Relaxed structures: R-3m PdCoO2(0001) on F-43m ZnS(111)A

7 cells of PdCoO2(0001) on 4 of ZnS(111)A, with [5-4-10] along [10-1]; the film is strained by +1.9% and +1.9% in the plane and −0.5% along its normal. The learned potential PET-MAD placed the film on the substrate, for up to three pairs of terminations. DFT then relaxed up to 6 Å on each side of the interface, with the rest of the substrate held and the rest of the film rigid, and the same atoms of each slab alone.

The strained slab of R-3m PdCoO2(0001) alone (14 Co, 28 O and 14 Pd atoms), relaxed in r2SCAN+rVV10:
56
Lattice="7.595 0 0 -3.7975 6.5775 0 0 0 23.04" pbc="T T F"
Pd 2.361 0.403 6.685
Pd 5.073 1.343 6.685
Pd 0.191 2.282 6.685
Pd 2.903 3.222 6.685
Pd -1.979 4.162 6.685
Pd 0.733 5.101 6.685
Pd 3.446 6.041 6.685
O 2.354 0.395 8.715
O 5.067 1.335 8.715
O 0.184 2.274 8.716
O 2.897 3.214 8.715
O -1.986 4.154 8.716
O 0.727 5.093 8.715
O 3.439 6.033 8.716
Co 3.982 0.082 9.651
Co 6.694 1.022 9.651
Co 1.812 1.961 9.651
Co 4.524 2.9 9.651
Co -0.358 3.84 9.651
Co 2.354 4.78 9.651
Co -2.528 5.72 9.651
O 0.727 0.708 10.591
O 3.439 1.648 10.591
O -1.443 2.588 10.591
O 1.269 3.527 10.591
O 3.982 4.467 10.591
O -0.901 5.406 10.591
O 1.812 6.346 10.591
Pd 0.725 0.708 12.588
Pd 3.437 1.648 12.588
Pd -1.445 2.587 12.588
Pd 1.267 3.527 12.588
Pd 3.98 4.466 12.588
Pd -0.903 5.406 12.588
Pd 1.81 6.346 12.588
O 0.723 0.71 14.554
O 3.435 1.65 14.554
O -1.447 2.589 14.554
O 1.265 3.529 14.554
O 3.978 4.469 14.554
O -0.905 5.408 14.554
O 1.808 6.348 14.554
Co 2.35 0.399 15.515
Co 5.063 1.338 15.515
Co 0.18 2.278 15.515
Co 2.893 3.217 15.515
Co -1.99 4.157 15.515
Co 0.723 5.097 15.515
Co 3.435 6.036 15.515
O 3.979 0.086 16.359
O 6.691 1.026 16.359
O 1.808 1.965 16.359
O 4.521 2.905 16.359
O -0.362 3.845 16.359
O 2.351 4.784 16.359
O -2.531 5.724 16.359

The interface (14 Co, 28 O, 14 Pd, 32 S and 32 Zn atoms), relaxed in r2SCAN+rVV10:
120
Lattice="7.595 0 0 -3.7975 6.5775 0 0 0 48" pbc="T T F"
S 1.9 1.062 6.648
S 3.834 4.409 6.649
S -0.032 4.409 6.65
Zn -1.897 5.488 7.523
Zn 0.385 2.419 7.582
Zn 3.415 2.419 7.58
Zn 1.9 5.043 7.58
S -0.017 2.185 9.846
S 3.81 2.186 9.844
S 1.898 5.5 9.845
S -1.898 5.483 9.868
Zn -1.901 3.311 10.624
Zn 1.896 3.291 10.636
Zn -3.78 6.568 10.625
Zn -0.018 6.57 10.624
S 0 0 12.953
S 3.798 0 12.953
S -1.899 3.289 12.953
S 1.899 3.289 12.953
Zn 1.899 1.096 13.728
Zn 5.696 1.096 13.728
Zn 0 4.385 13.728
Zn 3.797 4.385 13.728
S 1.899 1.096 16.054
S 5.696 1.096 16.054
S 0 4.385 16.054
S 3.797 4.385 16.054
Zn 0 2.192 16.829
Zn 3.797 2.192 16.829
Zn -1.899 5.481 16.829
Zn 1.899 5.481 16.829
S 0 2.192 19.154
S 3.797 2.192 19.154
S -1.899 5.481 19.154
S 1.899 5.481 19.154
Zn 0 0 19.93
Zn 3.798 0 19.93
Zn -1.899 3.289 19.93
Zn 1.899 3.289 19.93
S 0 0 22.255
S 3.798 0 22.255
S -1.899 3.289 22.255
S 1.899 3.289 22.255
Zn 1.899 1.096 23.03
Zn 5.696 1.096 23.03
Zn 0 4.385 23.03
Zn 3.797 4.385 23.03
S 1.89 1.091 25.351
S 5.658 1.066 25.352
S 0.026 4.379 25.351
S 3.774 4.42 25.356
Zn -0.039 2.176 26.075
Zn 3.787 2.225 26.091
Zn -1.882 5.459 26.096
Zn 1.886 5.481 26.22
S -0.129 2.154 28.36
S 3.786 2.303 28.385
S -1.832 5.401 28.392
S 1.873 5.481 28.697
Zn 3.742 0.115 29.22
Zn 1.782 3.206 29.21
Zn -3.709 6.551 29.191
Zn 5.671 3.272 29.483
S 1.841 1.106 30.769
Pd 1.828 5.48 31.545
Pd 6.24 1.788 31.556
Pd 3.987 3.51 31.555
Pd -0.988 4.604 31.559
Pd 3.74 0.698 31.689
Pd 1.202 2.947 31.679
Pd -3.276 6.245 31.675
O 6.159 1.72 33.727
O 3.971 3.593 33.719
O -0.91 4.552 33.721
O 1.808 5.481 33.67
O 3.444 0.79 33.781
O 1.252 2.668 33.778
O -3.077 6.41 33.777
Co 5.07 0.472 34.672
Co 0.177 1.41 34.688
Co 2.893 2.35 34.686
Co 5.604 3.288 34.657
Co 0.715 4.234 34.669
Co 3.432 5.16 34.668
Co -1.449 6.106 34.687
O 6.687 0.148 35.612
O 1.807 1.097 35.626
O 4.53 2.037 35.613
O -0.369 2.986 35.613
O 2.343 3.921 35.611
O -2.54 4.845 35.612
O 0.185 5.795 35.611
Pd 6.689 0.158 37.606
Pd 1.806 1.098 37.606
Pd 4.519 2.038 37.606
Pd -0.364 2.977 37.606
Pd 2.349 3.917 37.606
Pd -2.534 4.856 37.606
Pd 0.179 5.796 37.606
O 6.686 0.16 39.572
O 1.804 1.1 39.572
O 4.516 2.04 39.572
O -0.366 2.979 39.572
O 2.346 3.919 39.572
O -2.536 4.859 39.572
O 0.176 5.798 39.572
Co 3.431 0.788 40.533
Co 6.144 1.728 40.533
Co 1.261 2.668 40.533
Co 3.974 3.607 40.533
Co -0.909 4.547 40.533
Co 1.804 5.487 40.533
Co -3.079 6.426 40.533
O 5.06 0.476 41.377
O 0.177 1.416 41.377
O 2.89 2.355 41.377
O 5.602 3.295 41.377
O 0.72 4.235 41.377
O 3.432 5.175 41.377
O -1.45 6.114 41.377

The interface (14 Co, 28 O, 14 Pd, 32 S and 32 Zn atoms), relaxed in r2SCAN+rVV10:
120
Lattice="7.595 0 0 -3.7975 6.5775 0 0 0 48" pbc="T T F"
S 1.9 1.062 6.671
S -0.032 4.409 6.673
S 3.834 4.409 6.672
Zn -1.897 5.488 7.546
Zn 0.385 2.419 7.605
Zn 3.415 2.419 7.602
Zn 1.9 5.043 7.603
S -0.017 2.185 9.869
S 3.81 2.186 9.867
S -1.898 5.483 9.891
S 1.898 5.5 9.867
Zn -1.901 3.311 10.647
Zn -3.78 6.568 10.648
Zn -0.018 6.57 10.647
Zn 1.896 3.291 10.659
S 0 0 12.976
S 3.798 0 12.976
S -1.899 3.289 12.976
S 1.899 3.289 12.976
Zn 1.899 1.096 13.751
Zn 5.696 1.096 13.751
Zn 0 4.385 13.751
Zn 3.797 4.385 13.751
S 1.899 1.096 16.077
S 5.696 1.096 16.077
S 0 4.385 16.077
S 3.797 4.385 16.077
Zn 0 2.192 16.852
Zn 3.797 2.192 16.852
Zn -1.899 5.481 16.852
Zn 1.899 5.481 16.852
S 0 2.192 19.177
S 3.797 2.192 19.177
S -1.899 5.481 19.177
S 1.899 5.481 19.177
Zn 0 0 19.952
Zn 3.798 0 19.952
Zn -1.899 3.289 19.952
Zn 1.899 3.289 19.952
S 0 0 22.278
S 3.798 0 22.278
S -1.899 3.289 22.278
S 1.899 3.289 22.278
Zn 1.899 1.096 23.053
Zn 5.696 1.096 23.053
Zn 0 4.385 23.053
Zn 3.797 4.385 23.053
S 5.719 1.139 25.343
S 1.951 1.09 25.416
S -0.039 4.289 25.36
S 3.861 4.401 25.396
Zn 1.863 5.422 25.841
Zn 3.827 2.213 26.234
Zn 0.052 2.119 26.282
Zn -1.83 5.501 26.272
S 1.851 6.22 28.008
S 4.017 2.386 28.535
S 0.104 2.186 28.617
S -1.566 5.466 28.577
Zn 3.837 0.295 29.459
Zn 2.026 2.932 29.535
S 2.68 5.163 29.486
Zn 0.634 0.168 29.649
Zn -1.629 3.4 29.837
O 3.952 0.573 31.399
O 1.805 2.515 31.438
O 4.575 3.44 31.42
O -0.43 4.32 31.421
O 6.663 1.557 31.466
O -2.595 6.3 31.474
O 2.324 5.331 31.574
Co 2.33 0.936 32.404
Co 5.051 1.863 32.395
Co 0.149 2.803 32.408
Co 2.888 3.75 32.423
Co -2.012 4.688 32.421
Co 0.68 5.61 32.406
Co 7.196 0.01 32.46
O 3.424 2.179 33.33
O -1.472 3.115 33.346
O 1.245 4.053 33.347
O -0.934 5.949 33.338
O 5.545 0.303 33.355
O 0.718 1.258 33.356
O 3.966 4.998 33.366
Pd 5.569 0.301 35.339
Pd 0.713 1.249 35.339
Pd 3.419 2.182 35.329
Pd -1.466 3.117 35.335
Pd 1.25 4.061 35.335
Pd 3.96 4.996 35.343
Pd -0.925 5.944 35.332
O 5.589 0.303 37.328
O 0.706 1.243 37.328
O 3.419 2.182 37.328
O -1.464 3.122 37.328
O 1.249 4.062 37.328
O 3.961 5.001 37.328
O -0.921 5.941 37.328
Co 3.961 0.616 38.262
Co 6.673 1.556 38.262
Co 1.791 2.495 38.262
Co 4.503 3.435 38.262
Co -0.379 4.375 38.262
Co 2.333 5.314 38.262
Co -2.549 6.254 38.262
O 2.333 0.93 39.181
O 5.045 1.87 39.181
O 0.163 2.809 39.181
O 2.876 3.749 39.181
O -2.007 4.689 39.181
O 0.706 5.628 39.181
O 3.418 6.568 39.181
Pd 7.212 0.006 41.231
Pd 2.33 0.945 41.231
Pd 5.042 1.885 41.231
Pd 0.16 2.825 41.231
Pd 2.872 3.764 41.231
Pd -2.01 4.704 41.231
Pd 0.702 5.643 41.231

The strained slab of R-3m PdCoO2(0001) alone (14 Co, 28 O and 14 Pd atoms), relaxed in r2SCAN+rVV10:
56
Lattice="7.595 0 0 -3.7975 6.5775 0 0 0 23.04" pbc="T T F"
O 3.896 0.676 6.664
O 6.609 1.616 6.664
O 1.726 2.556 6.665
O 4.439 3.495 6.665
O -0.444 4.435 6.664
O 2.268 5.374 6.664
O -2.614 6.314 6.664
Co 7.151 0.05 7.525
Co 2.268 0.99 7.525
Co 4.981 1.929 7.525
Co 0.098 2.869 7.525
Co 2.811 3.808 7.525
Co -2.072 4.748 7.525
Co 0.641 5.688 7.525
O 5.524 0.363 8.485
O 0.641 1.302 8.485
O 3.354 2.242 8.485
O -1.53 3.182 8.485
O 1.183 4.121 8.485
O 3.896 5.061 8.485
O -0.987 6.001 8.485
Pd 5.524 0.362 10.46
Pd 0.641 1.302 10.46
Pd 3.354 2.241 10.46
Pd -1.529 3.181 10.46
Pd 1.184 4.12 10.46
Pd 3.896 5.06 10.46
Pd -0.986 6 10.46
O 5.524 0.36 12.458
O 0.642 1.3 12.458
O 3.354 2.239 12.458
O -1.528 3.179 12.458
O 1.184 4.119 12.458
O 3.897 5.058 12.458
O -0.986 5.998 12.458
Co 3.896 0.673 13.392
Co 6.609 1.613 13.392
Co 1.726 2.553 13.392
Co 4.439 3.492 13.392
Co -0.444 4.432 13.392
Co 2.269 5.371 13.392
Co -2.614 6.311 13.392
O 7.151 0.048 14.311
O 2.268 0.987 14.311
O 4.981 1.927 14.311
O 0.098 2.867 14.311
O 2.811 3.806 14.311
O -2.072 4.746 14.311
O 0.641 5.685 14.311
Pd 7.147 0.063 16.361
Pd 2.265 1.002 16.361
Pd 4.977 1.942 16.361
Pd 0.095 2.882 16.361
Pd 2.807 3.821 16.361
Pd -2.075 4.761 16.361
Pd 0.637 5.701 16.361
